Relaxed structures from a DFT study of these cases:
- interstitial Cl in Nb (Im-3m)
- off-center Cl on Nb's site in Nb (Im-3m)

They can include metastable forms and reference structures, such as a clean host or a free molecule. Learned potentials proposed many of the starting structures, and made any amorphous part.

A periodic cell (1 Cl and 216 Nb atoms), relaxed in r2SCAN:
217
Lattice="-9.9131 9.9131 9.9131 9.9131 -9.9131 9.9131 9.9131 9.9131 -9.9131" pbc="T T T"
Nb 11.565 8.206 -8.206
Nb 9.903 6.579 -6.579
Nb 13.227 6.579 -6.579
Nb 9.882 9.913 -6.59
Nb 8.267 4.956 -4.956
Nb 14.864 4.956 -4.956
Nb 11.565 8.255 -4.96
Nb 11.565 4.945 -4.945
Nb 4.956 8.269 -4.939
Nb 8.264 8.265 -4.938
Nb 4.956 11.558 -4.939
Nb 6.627 3.316 -3.316
Nb 9.916 3.306 -3.306
Nb 13.215 3.306 -3.306
Nb 16.504 3.316 -3.316
Nb 3.3 6.619 -3.3
Nb 6.609 6.617 -3.296
Nb 9.917 6.613 -3.294
Nb 3.305 9.913 -3.288
Nb 6.614 9.913 -3.288
Nb 3.3 13.207 -3.3
Nb 6.609 13.21 -3.296
Nb 5.079 1.717 -1.717
Nb 8.326 1.673 -1.673
Nb 11.565 1.661 -1.661
Nb 14.805 1.673 -1.673
Nb 18.051 1.717 -1.717
Nb 4.954 4.975 -1.648
Nb 8.262 4.974 -1.645
Nb 11.565 4.972 -1.647
Nb 1.652 8.259 -1.644
Nb 4.956 8.263 -1.647
Nb 8.262 8.266 -1.65
Nb 1.652 11.567 -1.644
Nb 4.956 11.563 -1.647
Nb 8.262 11.56 -1.65
Nb 4.954 14.851 -1.648
Cl 1.652 0 0
Nb 3.918 0 0
Nb 6.796 0 0
Nb 9.947 0 0
Nb 13.183 0 0
Nb 16.335 0 0
Nb 19.212 0 0
Nb 3.335 3.323 0
Nb 6.658 3.334 0
Nb 9.932 3.331 0
Nb 13.199 3.331 0
Nb 16.473 3.334 0
Nb 0.007 6.61 0
Nb 3.298 6.61 0
Nb 6.604 6.625 0
Nb 9.913 6.625 0
Nb -0.002 9.913 0
Nb 3.306 9.913 0
Nb 6.609 9.913 0
Nb 0.007 13.217 0
Nb 3.298 13.217 0
Nb 6.604 13.201 0
Nb -1.65 4.975 1.648
Nb 4.954 4.975 1.648
Nb 8.262 4.974 1.645
Nb 11.565 4.972 1.647
Nb 1.652 8.259 1.644
Nb 4.956 8.263 1.647
Nb 8.262 8.266 1.65
Nb 1.652 11.567 1.644
Nb 4.956 11.563 1.647
Nb 8.262 11.56 1.65
Nb -1.65 14.851 1.648
Nb 4.954 14.851 1.648
Nb 5.079 -1.717 1.717
Nb 8.326 -1.673 1.673
Nb 11.565 -1.661 1.661
Nb 14.805 -1.673 1.673
Nb 18.051 -1.717 1.717
Nb 1.652 1.707 1.707
Nb 5.079 1.717 1.717
Nb 8.326 1.673 1.673
Nb 11.565 1.661 1.661
Nb 14.805 1.673 1.673
Nb 18.051 1.717 1.717
Nb 1.652 4.953 1.658
Nb 1.652 14.874 1.658
Nb 6.627 -3.316 3.316
Nb 9.916 -3.306 3.306
Nb 13.215 -3.306 3.306
Nb 16.504 -3.316 3.316
Nb 3.335 0 3.323
Nb 6.658 0 3.334
Nb 9.932 0 3.331
Nb 13.199 0 3.331
Nb 16.473 0 3.334
Nb -0.01 3.334 3.334
Nb 3.314 3.334 3.334
Nb 6.627 3.316 3.316
Nb 9.916 3.306 3.306
Nb 13.215 3.306 3.306
Nb 16.504 3.316 3.316
Nb 0.004 6.619 3.3
Nb 3.3 6.619 3.3
Nb 6.609 6.617 3.296
Nb 9.917 6.613 3.294
Nb 0 9.913 3.288
Nb 3.305 9.913 3.288
Nb 6.614 9.913 3.288
Nb 0.004 13.207 3.3
Nb 3.3 13.207 3.3
Nb 6.609 13.21 3.296
Nb 11.565 -4.945 4.945
Nb 11.565 4.945 4.945
Nb -1.651 8.269 4.939
Nb 1.652 8.266 4.941
Nb 4.956 8.269 4.939
Nb 8.264 8.265 4.938
Nb -1.651 11.558 4.939
Nb 1.652 11.56 4.941
Nb 4.956 11.558 4.939
Nb 8.267 -4.956 4.956
Nb 14.864 -4.956 4.956
Nb 4.954 -1.648 4.975
Nb 8.262 -1.645 4.974
Nb 11.565 -1.647 4.972
Nb -1.65 1.648 4.975
Nb 4.954 1.648 4.975
Nb 8.262 1.645 4.974
Nb 11.565 1.647 4.972
Nb 1.652 1.658 4.953
Nb -1.646 4.957 4.957
Nb 1.652 4.968 4.968
Nb 4.951 4.957 4.957
Nb 8.267 4.956 4.956
Nb 14.864 4.956 4.956
Nb 11.565 8.255 4.96
Nb 9.903 -6.579 6.579
Nb 13.227 -6.579 6.579
Nb 3.3 -3.3 6.619
Nb 6.609 -3.296 6.617
Nb 9.917 -3.294 6.613
Nb 0.007 0 6.61
Nb 3.298 0 6.61
Nb 6.604 0 6.625
Nb 9.913 0 6.625
Nb 0.004 3.3 6.619
Nb 3.3 3.3 6.619
Nb 6.609 3.296 6.617
Nb 9.917 3.294 6.613
Nb -3.287 6.597 6.597
Nb 0.003 6.607 6.607
Nb 3.302 6.607 6.607
Nb 6.591 6.597 6.597
Nb 9.903 6.579 6.579
Nb 13.227 6.579 6.579
Nb -6.578 9.913 6.59
Nb -3.255 9.913 6.579
Nb 0.019 9.913 6.582
Nb 3.286 9.913 6.582
Nb 6.56 9.913 6.579
Nb 9.882 9.913 6.59
Nb 11.565 -8.206 8.206
Nb -4.834 8.196 8.196
Nb -1.588 8.24 8.24
Nb 4.892 8.24 8.24
Nb 8.138 8.196 8.196
Nb 11.565 8.206 8.206
Nb 11.565 -4.96 8.255
Nb 4.956 -4.939 8.269
Nb 8.264 -4.938 8.265
Nb 1.652 -1.644 8.259
Nb 4.956 -1.647 8.263
Nb 8.262 -1.65 8.266
Nb 1.652 1.644 8.259
Nb 4.956 1.647 8.263
Nb 8.262 1.65 8.266
Nb -1.651 4.939 8.269
Nb 1.652 4.941 8.266
Nb 4.956 4.939 8.269
Nb 8.264 4.938 8.265
Nb 11.565 4.96 8.255
Nb 1.652 8.253 8.253
Nb 9.882 -6.59 9.913
Nb 3.305 -3.288 9.913
Nb 6.614 -3.288 9.913
Nb -0.002 0 9.913
Nb 3.306 0 9.913
Nb 6.609 0 9.913
Nb 0 3.288 9.913
Nb 3.305 3.288 9.913
Nb 6.614 3.288 9.913
Nb -6.578 6.59 9.913
Nb -3.255 6.579 9.913
Nb 0.019 6.582 9.913
Nb 3.286 6.582 9.913
Nb 6.56 6.579 9.913
Nb 9.882 6.59 9.913
Nb 4.956 -4.939 11.558
Nb 1.652 -1.644 11.567
Nb 4.956 -1.647 11.563
Nb 8.262 -1.65 11.56
Nb 1.652 1.644 11.567
Nb 4.956 1.647 11.563
Nb 8.262 1.65 11.56
Nb -1.651 4.939 11.558
Nb 1.652 4.941 11.56
Nb 4.956 4.939 11.558
Nb 3.3 -3.3 13.207
Nb 6.609 -3.296 13.21
Nb 0.007 0 13.217
Nb 3.298 0 13.217
Nb 6.604 0 13.201
Nb 0.004 3.3 13.207
Nb 3.3 3.3 13.207
Nb 6.609 3.296 13.21
Nb 4.954 -1.648 14.851
Nb -1.65 1.648 14.851
Nb 4.954 1.648 14.851
Nb 1.652 1.658 14.874

A periodic cell (1 Cl and 215 Nb atoms), relaxed in r2SCAN:
216
Lattice="-9.9131 9.9131 9.9131 9.9131 -9.9131 9.9131 9.9131 9.9131 -9.9131" pbc="T T T"
Nb 8.223 11.582 -8.223
Nb 6.617 9.911 -6.617
Nb 9.913 9.9 -6.551
Nb 6.588 13.228 -6.588
Nb 8.262 4.959 -4.958
Nb 11.564 4.959 -4.958
Nb 4.959 8.265 -4.959
Nb 8.259 8.254 -4.968
Nb 11.567 8.254 -4.968
Nb 4.956 11.563 -4.956
Nb 8.256 11.564 -4.955
Nb 4.956 14.868 -4.956
Nb 6.612 3.3 -3.301
Nb 9.913 3.302 -3.3
Nb 13.214 3.3 -3.301
Nb 3.3 6.61 -3.3
Nb 6.612 6.612 -3.306
Nb 9.913 6.61 -3.309
Nb 3.302 9.915 -3.302
Nb 6.61 9.912 -3.304
Nb 9.913 9.906 -3.297
Nb 3.302 13.216 -3.302
Nb 3.304 16.519 -3.304
Nb 1.659 4.975 -1.659
Nb 8.262 4.956 -1.653
Nb 11.564 4.956 -1.653
Nb 1.654 8.269 -1.654
Nb 4.959 8.26 -1.653
Nb 8.262 8.259 -1.653
Nb 11.564 8.259 -1.653
Nb 1.655 11.564 -1.655
Nb 4.957 11.567 -1.651
Nb 1.659 14.869 -1.659
Nb 4.96 4.954 -1.648
Nb 14.867 4.954 -1.648
Nb 8.26 11.563 -1.65
Nb 1.634 18.159 -1.634
Nb 9.913 -0.001 0
Cl 0 0.844 0
Nb 3.313 3.306 0
Nb 6.613 3.301 0
Nb 9.913 3.306 0
Nb 13.214 3.301 0
Nb 16.513 3.306 0
Nb 0 3.425 0
Nb 0 6.64 0
Nb 3.308 6.613 0
Nb 6.614 6.61 0
Nb 9.913 6.604 0
Nb 13.212 6.61 0
Nb 0 9.92 0
Nb 3.311 9.915 0
Nb 6.607 9.912 0
Nb 0 13.195 0
Nb 3.305 13.219 0
Nb 0 16.45 0
Nb 3.287 16.529 0
Nb 4.96 4.954 1.648
Nb 14.867 4.954 1.648
Nb 8.26 11.563 1.65
Nb -1.634 18.159 1.634
Nb 1.634 18.159 1.634
Nb 1.691 1.668 1.691
Nb 4.958 1.651 1.657
Nb 8.263 1.65 1.653
Nb 11.563 1.65 1.653
Nb 14.868 1.651 1.657
Nb -1.659 4.975 1.659
Nb 1.659 4.975 1.659
Nb 8.262 4.956 1.653
Nb 11.564 4.956 1.653
Nb -1.654 8.269 1.654
Nb 1.654 8.269 1.654
Nb 4.959 8.26 1.653
Nb 8.262 8.259 1.653
Nb 11.564 8.259 1.653
Nb -1.655 11.564 1.655
Nb 1.655 11.564 1.655
Nb 4.957 11.567 1.651
Nb -1.659 14.869 1.659
Nb 1.659 14.869 1.659
Nb 6.607 -3.302 3.301
Nb 13.219 -3.302 3.301
Nb 3.296 -0.002 3.296
Nb 6.609 -0.001 3.303
Nb 9.913 -0.001 3.306
Nb 13.217 -0.001 3.303
Nb 0 3.306 3.313
Nb 3.325 3.315 3.325
Nb 6.612 3.3 3.301
Nb 9.913 3.302 3.3
Nb 13.214 3.3 3.301
Nb -3.3 6.61 3.3
Nb 0 6.613 3.308
Nb 3.3 6.61 3.3
Nb 6.612 6.612 3.306
Nb 9.913 6.61 3.309
Nb -3.302 9.915 3.302
Nb 0 9.915 3.311
Nb 3.302 9.915 3.302
Nb 6.61 9.912 3.304
Nb 9.913 9.906 3.297
Nb -3.302 13.216 3.302
Nb 0 13.219 3.305
Nb 3.302 13.216 3.302
Nb -3.304 16.519 3.304
Nb 0 16.529 3.287
Nb 3.304 16.519 3.304
Nb 8.26 -1.653 4.954
Nb 11.566 -1.653 4.954
Nb 4.954 -1.648 4.954
Nb 4.958 1.65 4.958
Nb 1.657 1.651 4.958
Nb 8.262 1.654 4.956
Nb 11.564 1.654 4.956
Nb -1.648 4.954 4.96
Nb 1.648 4.954 4.96
Nb 4.958 4.955 4.958
Nb 8.262 4.959 4.958
Nb 11.564 4.959 4.958
Nb -4.959 8.265 4.959
Nb -1.653 8.26 4.959
Nb 1.653 8.26 4.959
Nb 4.959 8.265 4.959
Nb 8.259 8.254 4.968
Nb 11.567 8.254 4.968
Nb -4.956 11.563 4.956
Nb -1.651 11.567 4.957
Nb 1.651 11.567 4.957
Nb 4.956 11.563 4.956
Nb 8.256 11.564 4.955
Nb -4.956 14.868 4.956
Nb 4.956 14.868 4.956
Nb 3.301 -3.302 6.607
Nb 6.613 -3.304 6.613
Nb 9.913 -3.3 6.606
Nb 3.303 -0.001 6.609
Nb 6.611 0.002 6.611
Nb 9.913 0.002 6.602
Nb -3.301 3.3 6.612
Nb 0 3.301 6.613
Nb 3.301 3.3 6.612
Nb 6.611 3.303 6.611
Nb 9.913 3.306 6.609
Nb -3.306 6.612 6.612
Nb 0 6.61 6.614
Nb 3.306 6.612 6.612
Nb 6.609 6.606 6.609
Nb 9.913 6.615 6.626
Nb -6.617 9.911 6.617
Nb -3.304 9.912 6.61
Nb 0 9.912 6.607
Nb 3.304 9.912 6.61
Nb 6.617 9.911 6.617
Nb 9.913 9.9 6.551
Nb -6.588 13.228 6.588
Nb 6.588 13.228 6.588
Nb -8.223 11.582 8.223
Nb 8.223 11.582 8.223
Nb 8.254 -4.938 8.254
Nb 4.954 -1.653 8.26
Nb 8.259 -1.644 8.259
Nb 1.653 1.65 8.263
Nb 4.956 1.654 8.262
Nb 8.258 1.65 8.258
Nb -4.958 4.959 8.262
Nb -1.653 4.956 8.262
Nb 1.653 4.956 8.262
Nb 4.958 4.959 8.262
Nb 8.254 4.956 8.254
Nb 8.279 8.246 8.279
Nb -4.968 8.254 8.259
Nb -1.653 8.259 8.262
Nb 1.653 8.259 8.262
Nb 4.968 8.254 8.259
Nb -4.955 11.564 8.256
Nb -1.65 11.563 8.26
Nb 1.65 11.563 8.26
Nb 4.955 11.564 8.256
Nb 6.606 -3.3 9.913
Nb 0 -0.001 9.913
Nb 3.306 -0.001 9.913
Nb 6.602 0.002 9.913
Nb -3.3 3.302 9.913
Nb 0 3.306 9.913
Nb 3.3 3.302 9.913
Nb 6.609 3.306 9.913
Nb -3.309 6.61 9.913
Nb 0 6.604 9.913
Nb 3.309 6.61 9.913
Nb 6.626 6.615 9.913
Nb -6.551 9.9 9.913
Nb -3.297 9.906 9.913
Nb 3.297 9.906 9.913
Nb 6.551 9.9 9.913
Nb 4.954 -1.653 11.566
Nb 1.653 1.65 11.563
Nb 4.956 1.654 11.564
Nb -4.958 4.959 11.564
Nb -1.653 4.956 11.564
Nb 1.653 4.956 11.564
Nb 4.958 4.959 11.564
Nb -4.968 8.254 11.567
Nb -1.653 8.259 11.564
Nb 1.653 8.259 11.564
Nb 4.968 8.254 11.567
Nb 3.301 -3.302 13.219
Nb 3.303 -0.001 13.217
Nb -3.301 3.3 13.214
Nb 0 3.301 13.214
Nb 3.301 3.3 13.214
Nb 0 6.61 13.212
Nb 1.657 1.651 14.868
Nb -1.648 4.954 14.867
Nb 1.648 4.954 14.867
Nb 0 3.306 16.513
